Relaxed surfaces of Rb2TeS (R3m)

Miller indices refer to the conventional cell with roughly a = 5.5 Å, c = 17.2 Å. A slab's termination, or an adsorbate's site, needn't be the most stable one. Unless it was free, the lattice is the bulk crystal's, which may come from another functional.

A (11-26) slab (14 Rb, 7 S and 7 Te atoms), relaxed in r2SCAN+rVV10 with the first 10 atoms held:
28
Lattice="8.7207 0 0 -3.4556 8.858 0 0 0 29.7137" pbc="T T F"
Rb 4.687 1.829 12.558
Rb -1.484 7.926 13.043
Te 3.514 8.175 13.67
S 1.813 2.408 14.02
Rb 1.232 5.584 14.582
Rb 7.237 2.823 15.067
Te 3.514 3.072 15.693
S -1.643 6.163 16.044
Rb 1.232 0.481 16.605
Rb 3.781 6.578 17.09
S 8.334 0.4 8.1
Rb -0.77 3.519 8.264
Rb 5.173 0.527 9.041
Te 1.561 1 9.473
S 5.203 3.769 10.026
Rb 4.793 7.03 10.38
Rb 2.01 4.16 11.208
Te -1.728 4.449 11.592
S 1.831 7.511 11.97
Te 0.033 6.813 17.765
S 7.196 0.849 18.387
Rb 6.671 4.123 18.715
Rb 3.942 1.558 19.158
S 3.698 4.854 19.662
Te 0.324 1.716 19.765
Rb 4.439 7.642 21.101
Rb 0.95 4.849 21.164
Te 4.61 4.151 21.835

A (01-12) slab (8 Rb, 4 S and 4 Te atoms), relaxed in r2SCAN+rVV10 with the first 8 atoms held:
16
Lattice="5.4895 0 0 0 6.7761 0 0 0 30.6763" pbc="T T F"
Rb 2.745 3.809 12.152
S 0 2.333 13.164
Rb 2.745 0.314 13.888
Te 0 4.522 14.322
Rb 0 1.585 16.354
S 2.745 0.11 17.366
Rb 0 4.866 18.09
Te 2.745 2.298 18.524
Rb 0 4.376 7.53
S 2.745 3.294 8.923
Te 2.745 5.842 9.176
Rb 0 1.37 10.032
Rb 2.745 6.381 20.773
S 0 4.476 21.295
Rb 2.745 3.26 22.86
Te 0 6.049 23.169

A (10-17) slab (14 Rb, 7 S and 7 Te atoms), relaxed in r2SCAN+rVV10 with the first 14 atoms held:
28
Lattice="5.4895 0 0 -2.7448 12.6064 0 0 0 31.6308" pbc="T T F"
S 2.745 4.186 12.388
Te 0 9.545 12.467
Rb 2.745 7.369 13.162
Rb 0 4.893 14.413
S 0 8.369 14.646
Te 0 1.122 14.726
Rb 0 11.553 15.421
Rb 2.745 9.076 16.672
S 2.745 12.552 16.905
Te 2.745 5.306 16.984
Rb 0 3.129 17.68
Rb 2.745 0.653 18.93
S 2.745 4.129 19.164
Te 0 9.489 19.243
Te 0 1.046 7.763
Rb 0 11.755 8.082
S 2.745 12.443 9.943
Rb 2.745 9.163 10.12
Te 2.745 5.501 10.279
Rb 0 3.379 10.366
Rb 2.745 0.777 11.941
Rb 2.745 7.222 19.871
Rb 0 4.81 21.023
Te 0 1.203 21.422
S 0 8.322 21.419
Rb 2.745 10.268 21.601
S 0 2.701 23.37
Rb 2.745 1.268 23.701

A (11-23) slab (24 Rb, 12 S and 12 Te atoms), relaxed in r2SCAN+rVV10 with the first 18 atoms held:
48
Lattice="9.5082 0 0 -3.1694 13.1764 0 0 0 30.8713" pbc="T T F"
Rb 6.339 5.884 12.94
Rb 4.754 12.472 12.94
S 0 4.569 13.543
S -1.585 11.158 13.543
Rb 3.169 3.814 13.889
Rb 1.585 10.402 13.889
Te 0 2.318 14.575
Te -1.585 8.906 14.575
Rb 3.169 0.439 15.436
Rb 1.585 7.028 15.436
S 4.754 5.713 16.038
S 3.169 12.301 16.038
Rb 7.923 4.958 16.384
Rb 6.339 11.546 16.384
Te 4.754 3.462 17.07
Te 3.169 10.05 17.07
Rb 7.923 1.583 17.931
Rb 6.339 8.171 17.931
Rb 7.428 5.116 8.332
S -1.29 8.375 8.443
Rb 3.283 1.681 8.62
Rb 1.97 8.351 8.621
S 0.267 2.755 8.665
Te 0.069 0.329 9.148
Rb -0.144 11.19 10.516
Te -0.7 7.356 10.614
Rb 1.748 4.746 10.767
S 4.851 3.535 10.907
Rb 6.225 9.653 10.858
S 3.034 10.148 11.041
Rb 7.98 2.61 11.353
Te 4.698 1.245 11.857
Te 3.396 7.877 11.944
Rb 1.344 12.621 18.704
S -0.107 6.951 18.757
S -1.914 13.172 18.924
Rb 3.042 5.971 18.959
Te -1.43 10.803 19.42
Te -0.337 4.733 19.838
S 6.276 1.274 20.519
Rb 2.943 2.409 20.529
S 4.651 8.268 20.658
Rb 1.651 9.281 20.708
Rb 5.068 11.76 20.966
Rb 7.59 7.605 21.55
Te 5.146 0.005 22.291
Te 4.192 6.489 22.304
Rb 6.606 3.63 22.486

A (11-23) slab (36 Rb, 18 S and 18 Te atoms), relaxed in r2SCAN+rVV10 with the first 16 atoms held:
72
Lattice="9.5082 0 0 -3.1694 13.1764 0 0 0 38.357" pbc="T T F"
Te 4.754 3.462 17.07
Te 3.169 10.05 17.07
Rb 7.923 1.583 17.931
Rb 6.339 8.171 17.931
S 1.585 0.268 18.533
S 0 6.857 18.533
Rb 3.169 6.101 18.879
Rb 1.585 12.69 18.879
Te 0 4.605 19.565
Te -1.585 11.194 19.565
Rb 3.169 2.726 20.426
Rb 1.585 9.315 20.426
S 6.339 1.412 21.029
S 4.754 8 21.029
Rb 0 0.657 21.375
Rb -1.585 7.245 21.375
S -1.603 8.037 7.933
Rb 1.496 8.694 8.355
Rb 7.019 5.001 8.529
Rb 3.119 1.941 8.633
S 0.102 2.919 8.795
Te -0.064 0.498 9.244
Rb 5.726 10.043 9.283
Te -1.19 7.814 10.367
S 2.819 10.541 10.725
Rb -0.412 11.511 10.735
Rb 1.473 5.183 10.803
S 4.715 3.734 10.921
Te 3.404 8.232 11.37
Rb 7.882 2.777 11.547
Te 4.692 1.373 11.725
Rb 4.85 12.378 12.787
Rb 6.151 6.408 12.911
S 0.016 4.612 13.688
S -1.565 11.237 13.689
Rb 1.651 10.313 13.795
Rb 3.214 3.757 13.887
Te 0.042 2.317 14.623
Te -1.493 8.953 14.6
Rb 3.217 0.418 15.442
Rb 1.57 7.03 15.507
S 4.72 5.715 16.036
S 3.167 12.275 15.984
Rb 7.877 4.968 16.405
Rb 6.317 11.547 16.427
Te 3.216 12.296 21.957
Te 4.746 5.754 22.054
Rb 7.889 3.886 22.88
Rb 6.349 10.552 23.06
S 1.569 2.539 23.464
S -0.11 9.032 23.521
Rb 4.736 1.743 23.791
Rb 3.143 8.387 23.949
Te -0.011 6.854 24.711
Te 1.653 0.431 24.786
Rb 1.478 11.435 25.145
Rb 3.237 5.018 25.332
Rb -0.32 2.97 26.101
S 4.573 10.425 26.223
S 5.946 3.327 26.337
Rb -1.828 9.369 26.444
Te 6.5 0.942 26.708
Te 4.325 8.225 27.342
S 1.47 4.784 27.89
S -0.189 11.746 27.901
Rb 7.548 5.76 27.983
Rb 3.4 1.98 28.166
Rb 6.353 12.782 28.276
Rb 2.723 11.166 28.931
Te 0.39 3.483 29.673
Te -0.668 10.129 29.705
Rb 1.67 7.172 29.841
